Relaxed structures from a DFT study of Re at the coincidence interface of Mo(110) with Ru(0001)

They can include metastable forms and reference structures, such as a clean host or a free molecule. Learned potentials proposed many of the starting structures, and made any amorphous part.

A periodic cell (Mo89ReRu64), relaxed in r2SCAN with the first 31 atoms held:
154
Lattice="-5.4571 -7.7175 0 11.8238 -2.5725 0 -0.0549 -0.0776 21.9907" pbc="T T T"
Ru -0.762 -8.306 18.39
Ru -5.352 -7.652 18.4
Ru 6.519 -7.525 18.443
Ru 1.784 -7.045 18.424
Ru 4.373 -6.079 18.427
Ru -0.421 -5.485 18.424
Ru 6.842 -4.699 18.4
Ru 9.372 -3.754 18.443
Ru 4.514 -3.25 18.439
Ru -0.374 -2.723 18.427
Ru 2.247 -1.646 18.439
Ru 4.053 -8.742 18.524
Ru -2.884 -6.584 18.488
Ru 9.046 -6.485 18.524
Ru 7.026 -2.016 18.488
Ru 2.083 -4.283 18.559
Mo -3.232 -7.916 20.695
Mo 2.267 -7.928 20.73
Mo 4.991 -7.882 20.741
Mo 7.729 -7.918 20.704
Mo -0.415 -7.815 20.73
Mo 1.317 -5.367 20.724
Mo 6.768 -5.431 20.709
Mo -1.415 -5.324 20.73
Mo 4.039 -5.251 20.724
Mo 9.545 -5.314 20.741
Mo 0.518 -2.761 20.724
Mo 5.887 -2.788 20.695
Mo 11.262 -2.821 20.709
Mo 3.181 -2.73 20.727
Mo 8.598 -2.744 20.704
Mo 1.395 -9.117 0.948
Mo -2.247 -6.541 0.948
Mo 4.119 -9.123 0.958
Mo 6.847 -9.125 0.952
Mo 0.491 -6.536 0.979
Mo 3.211 -6.536 0.965
Mo 5.94 -6.549 0.964
Mo 8.664 -6.548 0.957
Mo -0.417 -3.97 0.964
Mo 2.309 -3.963 0.969
Mo 5.037 -3.967 0.951
Mo 7.752 -3.978 0.952
Mo 10.484 -3.974 0.964
Mo 1.396 -1.391 0.952
Mo 4.13 -1.387 0.952
Mo -3.151 -7.83 3.185
Mo -0.424 -7.824 3.181
Mo 2.306 -7.829 3.182
Mo 5.033 -7.831 3.186
Mo 7.761 -7.833 3.181
Mo -1.334 -5.253 3.178
Mo 1.397 -5.253 3.186
Mo 4.127 -5.253 3.184
Mo 6.848 -5.259 3.175
Mo 9.581 -5.258 3.182
Mo 0.487 -2.68 3.181
Mo 3.216 -2.678 3.182
Mo 5.938 -2.68 3.186
Mo 8.668 -2.686 3.18
Mo 11.398 -2.688 3.176
Mo 1.393 -9.112 5.407
Mo 4.126 -9.116 5.404
Mo 6.859 -9.122 5.414
Mo -2.244 -6.541 5.41
Mo 0.486 -6.538 5.409
Mo 3.217 -6.537 5.413
Mo 5.943 -6.544 5.411
Mo 8.671 -6.541 5.404
Mo -0.419 -3.966 5.413
Mo 2.309 -3.963 5.417
Mo 5.032 -3.966 5.411
Mo 7.757 -3.968 5.406
Mo 10.49 -3.972 5.41
Mo 1.396 -1.394 5.412
Mo 4.12 -1.388 5.425
Re -3.151 -7.827 7.647
Mo -0.422 -7.819 7.614
Mo 2.315 -7.824 7.631
Mo 5.03 -7.829 7.62
Mo 7.769 -7.837 7.626
Mo -1.336 -5.25 7.63
Mo 4.129 -5.253 7.646
Mo 6.849 -5.261 7.629
Mo 9.579 -5.258 7.618
Mo 1.403 -5.244 7.632
Mo 0.493 -2.674 7.644
Mo 3.218 -2.667 7.646
Mo 5.941 -2.679 7.642
Mo 8.662 -2.681 7.625
Mo 11.397 -2.687 7.63
Mo 6.854 -9.138 9.831
Mo 0.464 -6.572 9.822
Mo 7.74 -3.978 9.838
Mo 4.178 -1.293 9.846
Mo 1.416 -9.163 9.864
Mo 4.133 -9.074 9.859
Mo 5.968 -6.645 9.852
Mo -2.294 -6.53 9.86
Mo 3.22 -6.478 9.873
Mo 8.705 -6.514 9.859
Mo 2.305 -3.97 9.89
Mo 5.012 -3.981 9.88
Mo 10.39 -3.98 9.851
Mo -0.366 -3.94 9.87
Mo 1.388 -1.417 9.878
Ru 8.08 -7.765 12.022
Ru 1.156 -5.593 12.037
Ru 8.63 -2.365 12.025
Ru 5.667 -8.876 12.148
Ru 0.814 -8.307 12.143
Ru -3.878 -7.84 12.104
Ru -1.29 -6.82 12.14
Ru 3.643 -4.589 12.135
Ru 6.175 -3.368 12.106
Ru 1.276 -2.914 12.135
Ru 3.745 -1.931 12.146
Ru 3.379 -7.355 12.164
Ru 5.854 -6.002 12.186
Ru 8.381 -5.009 12.154
Ru -1.247 -4.085 12.159
Ru -0.796 -1.299 12.187
Ru -0.737 -8.271 14.228
Ru 6.56 -7.546 14.241
Ru 1.795 -7.071 14.228
Ru -2.937 -6.586 14.241
Ru -0.451 -5.483 14.228
Ru 9.339 -3.722 14.243
Ru 7.044 -2.066 14.241
Ru 6.38 -10.263 14.256
Ru 4.069 -8.745 14.283
Ru 9.038 -6.471 14.282
Ru 4.292 -6.003 14.258
Ru 6.837 -4.798 14.256
Ru 2.048 -4.334 14.267
Ru 4.545 -3.276 14.251
Ru -0.273 -2.775 14.257
Ru 2.21 -1.625 14.25
Ru 5.648 -8.839 16.341
Ru 0.87 -8.361 16.329
Ru -3.83 -7.881 16.302
Ru 8.139 -7.756 16.318
Ru 3.367 -7.289 16.35
Ru -1.359 -6.785 16.328
Ru 5.914 -6.091 16.34
Ru 1.142 -5.612 16.293
Ru 8.423 -5.015 16.342
Ru 3.625 -4.561 16.337
Ru -1.181 -4.074 16.349
Ru 6.118 -3.34 16.301
Ru 1.306 -2.922 16.336
Ru 8.613 -2.303 16.32
Ru 3.807 -1.843 16.308
Ru -0.901 -1.273 16.339

A periodic cell (Mo89ReRu64), relaxed in r2SCAN with the first 31 atoms held:
154
Lattice="-5.4571 -7.7175 0 11.8238 -2.5725 0 -0.0549 -0.0776 21.9907" pbc="T T T"
Ru -0.762 -8.306 18.39
Ru -5.352 -7.652 18.4
Ru 6.519 -7.525 18.443
Ru 1.784 -7.045 18.424
Ru 4.373 -6.079 18.427
Ru -0.421 -5.485 18.424
Ru 6.842 -4.699 18.4
Ru 9.372 -3.754 18.443
Ru 4.514 -3.25 18.439
Ru -0.374 -2.723 18.427
Ru 2.247 -1.646 18.439
Ru 4.053 -8.742 18.524
Ru -2.884 -6.584 18.488
Ru 9.046 -6.485 18.524
Ru 7.026 -2.016 18.488
Ru 2.083 -4.283 18.559
Mo -3.232 -7.916 20.695
Mo 2.267 -7.928 20.73
Mo 4.991 -7.882 20.741
Mo 7.729 -7.918 20.704
Mo -0.415 -7.815 20.73
Mo 1.317 -5.367 20.724
Mo 6.768 -5.431 20.709
Mo -1.415 -5.324 20.73
Mo 4.039 -5.251 20.724
Mo 9.545 -5.314 20.741
Mo 0.518 -2.761 20.724
Mo 5.887 -2.788 20.695
Mo 11.262 -2.821 20.709
Mo 3.181 -2.73 20.727
Mo 8.598 -2.744 20.704
Mo 1.396 -9.119 0.948
Mo -2.247 -6.544 0.948
Mo 4.119 -9.125 0.958
Mo 6.847 -9.127 0.951
Mo 5.939 -6.551 0.964
Mo 8.664 -6.55 0.957
Mo 0.492 -6.538 0.98
Mo 3.21 -6.537 0.965
Mo -0.417 -3.972 0.963
Mo 2.308 -3.964 0.97
Mo 5.036 -3.968 0.952
Mo 7.753 -3.98 0.951
Mo 10.484 -3.977 0.963
Mo 1.396 -1.393 0.953
Mo 4.13 -1.389 0.952
Mo -3.153 -7.832 3.185
Mo -0.422 -7.828 3.18
Mo 2.308 -7.834 3.185
Mo 5.032 -7.833 3.184
Mo 7.76 -7.834 3.177
Mo -1.336 -5.258 3.18
Mo 1.397 -5.256 3.188
Mo 4.126 -5.256 3.184
Mo 6.848 -5.262 3.174
Mo 9.58 -5.263 3.18
Mo 0.486 -2.682 3.185
Mo 3.214 -2.68 3.185
Mo 5.94 -2.685 3.183
Mo 8.669 -2.69 3.181
Mo 11.396 -2.691 3.175
Mo 1.397 -9.12 5.408
Mo 4.13 -9.124 5.41
Mo 6.851 -9.123 5.41
Mo -2.244 -6.546 5.407
Mo 0.488 -6.544 5.409
Mo 3.218 -6.543 5.414
Mo 5.941 -6.549 5.41
Mo 8.67 -6.547 5.403
Mo -0.42 -3.97 5.414
Mo 2.307 -3.967 5.417
Mo 5.034 -3.972 5.409
Mo 7.759 -3.974 5.406
Mo 10.489 -3.978 5.412
Mo 1.387 -1.395 5.416
Mo 4.124 -1.395 5.419
Mo -3.157 -7.834 7.643
Mo -0.417 -7.827 7.614
Mo 2.314 -7.831 7.63
Mo 5.032 -7.839 7.621
Mo 7.763 -7.844 7.625
Mo -1.334 -5.254 7.63
Mo 1.405 -5.253 7.631
Mo 4.126 -5.254 7.644
Mo 6.851 -5.271 7.629
Mo 9.581 -5.262 7.617
Mo 0.487 -2.681 7.646
Mo 3.22 -2.677 7.644
Mo 5.94 -2.686 7.641
Mo 8.67 -2.689 7.625
Re 11.392 -2.693 7.636
Mo 6.845 -9.151 9.837
Mo 0.467 -6.58 9.823
Mo 7.74 -3.988 9.839
Mo 10.388 -3.993 9.848
Mo 1.422 -9.171 9.863
Mo 4.136 -9.085 9.854
Mo 5.965 -6.651 9.851
Mo -2.296 -6.544 9.863
Mo 3.221 -6.485 9.871
Mo 8.704 -6.525 9.86
Mo -0.369 -3.953 9.869
Mo 2.304 -3.975 9.889
Mo 5.014 -3.989 9.88
Mo 1.384 -1.424 9.877
Mo 4.187 -1.305 9.852
Ru 8.08 -7.76 12.03
Ru 1.155 -5.59 12.036
Ru 8.63 -2.362 12.024
Ru 5.667 -8.869 12.147
Ru 0.814 -8.305 12.142
Ru -3.876 -7.834 12.103
Ru -1.288 -6.817 12.142
Ru 3.644 -4.586 12.135
Ru 6.173 -3.363 12.104
Ru 1.273 -2.911 12.132
Ru 3.379 -7.354 12.162
Ru 5.854 -5.999 12.185
Ru 8.383 -5.007 12.155
Ru -1.246 -4.076 12.16
Ru 3.741 -1.926 12.152
Ru -0.798 -1.293 12.183
Ru -0.736 -8.269 14.228
Ru 6.559 -7.542 14.242
Ru 1.795 -7.069 14.228
Ru -2.936 -6.584 14.242
Ru -0.451 -5.48 14.228
Ru 9.339 -3.719 14.242
Ru 7.044 -2.064 14.241
Ru 6.38 -10.259 14.257
Ru 4.068 -8.743 14.284
Ru 9.038 -6.469 14.283
Ru 4.292 -6.001 14.256
Ru 6.836 -4.796 14.256
Ru 2.047 -4.331 14.267
Ru 4.545 -3.274 14.251
Ru -0.273 -2.77 14.256
Ru 2.208 -1.622 14.251
Ru 5.647 -8.838 16.341
Ru 0.87 -8.36 16.328
Ru -3.83 -7.88 16.302
Ru 8.138 -7.755 16.319
Ru 3.367 -7.288 16.349
Ru -1.359 -6.784 16.328
Ru 5.913 -6.089 16.34
Ru 1.142 -5.611 16.293
Ru 8.423 -5.013 16.341
Ru 3.624 -4.56 16.336
Ru -1.18 -4.072 16.348
Ru 10.923 -3.844 16.339
Ru 6.118 -3.339 16.3
Ru 1.306 -2.921 16.336
Ru 8.613 -2.302 16.32
Ru 3.807 -1.841 16.308
